Relaxed crystal structures

Na2ReO3 (P63/mcm), relaxed in r2SCAN:
{"group": "P6_3/mcm", "cell": {"a": 5.551, "c": 12.112}, "sites": [["Na", "4c", "1/3", "2/3", 0.25], ["Na", "4d", "1/3", "2/3", 0], ["Re", "4e", 0, 0, 0.1552], ["O", "12k", 0.3195, 0, 0.1235]]}

Na2ReO3 (C2/m), relaxed in r2SCAN:
{"group": "C2/m", "cell": {"a": 5.442, "b": 9.407, "c": 5.639, "beta": 109.02}, "sites": [["Na", "2a", 0, 0, 0], ["Na", "2d", 0, 0.5, 0.5], ["Na", "4g", 0, 0.3413, 0], ["Re", "4h", 0, 0.1669, 0.5], ["O", "4i", 0.2075, 0, 0.71], ["O", "8j", 0.2473, 0.1823, 0.2916]]}
